Relaxed structures: P6/mmm LaCu2(0001) on P63/mmc Zr2N2S(0001)

3 cells of LaCu2(0001) on 4 of Zr2N2S(0001), with [01-10] along [11-20]; the film is strained by −2.6% and −2.6% in the plane and +4.4% along its normal. The learned potential PET-MAD placed the film on the substrate, for up to three pairs of terminations. DFT then relaxed up to 6 Å on each side of the interface, with the rest of the substrate held and the rest of the film rigid, and the same atoms of each slab alone.

The strained slab of P6/mmm LaCu2(0001) alone (18 Cu and 9 La atoms), relaxed in r2SCAN+rVV10:
27
Lattice="7.2234 0 0 -3.6117 6.2557 0 0 0 23.04" pbc="T T F"
La 3.583 2.071 6.711
La -0.028 4.156 6.711
La 3.583 6.241 6.711
Cu 1.174 2.072 8.457
Cu 5.99 2.072 8.457
Cu 2.378 4.157 8.457
Cu 4.786 4.157 8.457
Cu -1.234 6.242 8.457
Cu 1.174 6.243 8.457
La 3.579 2.074 10.441
La -0.033 4.16 10.441
La 3.579 6.245 10.441
Cu 1.172 2.078 12.459
Cu 5.988 2.078 12.454
Cu 2.376 4.163 12.454
Cu 4.784 4.163 12.459
Cu -1.235 6.248 12.454
Cu 1.172 6.248 12.459
La 3.587 2.08 14.455
La -0.024 4.165 14.455
La 3.587 6.251 14.455
Cu 1.179 2.083 16.317
Cu 5.995 2.083 16.315
Cu 2.383 4.168 16.315
Cu 4.79 4.168 16.317
Cu -1.228 6.253 16.315
Cu 1.178 6.253 16.317

The interface (18 Cu, 9 La, 32 N, 16 S and 32 Zr atoms), relaxed in r2SCAN+rVV10:
107
Lattice="7.2234 0 0 -3.6117 6.2557 0 0 0 50.4" pbc="T T F"
N 1.808 1.052 7.385
N 5.42 1.052 7.385
N 0.002 4.18 7.385
N 3.614 4.18 7.385
Zr 0.002 2.092 7.923
Zr 3.614 2.092 7.923
Zr -1.804 5.22 7.923
Zr 1.808 5.22 7.923
S 0 0.002 9.797
S 3.612 0.002 9.797
S -1.806 3.13 9.797
S 1.806 3.13 9.797
Zr -0.003 2.085 11.693
Zr 3.609 2.085 11.693
Zr -1.809 5.213 11.693
Zr 1.803 5.213 11.693
N 1.806 1.043 12.128
N 5.418 1.043 12.128
N 0 4.17 12.128
N 3.612 4.17 12.128
N 0 2.085 13.87
N 3.612 2.085 13.87
N -1.806 5.213 13.87
N 1.806 5.213 13.87
Zr 1.806 1.043 14.315
Zr 5.418 1.043 14.315
Zr 0 4.17 14.315
Zr 3.612 4.17 14.315
S 0 0 16.209
S 3.612 0 16.209
S -1.806 3.128 16.209
S 1.806 3.128 16.209
Zr 1.806 1.043 18.104
Zr 5.418 1.043 18.104
Zr 0 4.17 18.104
Zr 3.612 4.17 18.104
N 0 2.085 18.549
N 3.612 2.085 18.549
N -1.806 5.213 18.549
N 1.806 5.213 18.549
N 1.806 1.043 20.291
N 5.418 1.043 20.291
N 0 4.17 20.291
N 3.612 4.17 20.291
Zr 0 2.085 20.736
Zr 3.612 2.085 20.736
Zr -1.806 5.213 20.736
Zr 1.806 5.213 20.736
S 0 0 22.63
S 3.612 0 22.63
S -1.806 3.128 22.63
S 1.806 3.128 22.63
Zr 0 2.085 24.525
Zr 3.612 2.085 24.525
Zr -1.806 5.213 24.525
Zr 1.806 5.213 24.525
N 1.806 1.043 24.97
N 5.418 1.043 24.97
N 0 4.17 24.97
N 3.612 4.17 24.97
N 0.002 2.087 26.715
N 3.609 2.088 26.714
N -1.806 5.212 26.718
N 1.804 5.21 26.714
Zr 1.808 1.041 27.136
Zr 5.418 1.041 27.145
Zr 0 4.169 27.136
Zr 3.612 4.171 27.136
S 3.635 0.01 29.056
S 7.205 0.01 29.056
S 1.808 3.123 29.063
S 5.418 3.099 29.062
Zr 1.853 1.041 30.879
Zr -0.012 4.123 30.887
Zr 3.593 4.199 30.888
Zr 5.42 1.039 30.983
N -1.8 5.21 31.3
N 1.769 5.202 31.442
N 0.034 2.044 31.466
N 3.62 2.122 31.471
Cu 0.291 1.114 33.238
Cu -1.783 5.183 33.228
Cu 0.917 5.378 33.244
Cu 4.299 2.776 33.251
Cu 1.834 3.053 33.288
Cu 5.431 1.007 34.453
La 2.74 0.943 35.32
La -0.456 3.36 35.297
La 3.22 4.935 35.314
Cu 5.454 0.99 37.003
Cu 0.58 0.986 37.391
Cu 4.268 3.021 37.371
Cu 1.837 3.073 37.431
Cu 0.662 5.203 37.379
Cu -1.775 5.153 37.456
La 3.041 0.982 39.336
La -0.57 3.068 39.336
La 3.041 5.153 39.336
Cu 0.641 0.984 41.388
Cu 5.458 0.983 41.385
Cu 1.846 3.069 41.385
Cu 4.253 3.069 41.388
Cu -1.766 5.154 41.385
Cu 0.641 5.154 41.388
La 3.048 0.98 43.108
La -0.564 3.065 43.108
La 3.048 5.15 43.108

The strained slab of P6/mmm LaCu2(0001) alone (18 Cu and 9 La atoms), relaxed in r2SCAN+rVV10:
27
Lattice="7.2234 0 0 -3.6117 6.2557 0 0 0 23.04" pbc="T T F"
Cu 0.641 0.973 6.665
Cu 5.457 0.977 6.664
Cu 1.844 3.059 6.665
Cu 4.252 3.062 6.665
Cu -1.765 5.145 6.665
Cu 0.643 5.146 6.663
La 3.05 0.973 8.554
La -0.562 3.059 8.553
La 3.049 5.144 8.554
Cu 0.642 0.97 10.568
Cu 5.459 0.973 10.569
Cu 1.848 3.058 10.569
Cu 4.254 3.056 10.568
Cu -1.764 5.144 10.569
Cu 0.642 5.14 10.569
La 3.052 0.969 12.552
La -0.56 3.054 12.552
La 3.052 5.139 12.552
Cu 0.652 0.97 14.605
Cu 5.468 0.97 14.601
Cu 1.856 3.055 14.601
Cu 4.263 3.055 14.605
Cu -1.755 5.14 14.601
Cu 0.652 5.141 14.605
La 3.058 0.966 16.324
La -0.553 3.051 16.324
La 3.058 5.136 16.324
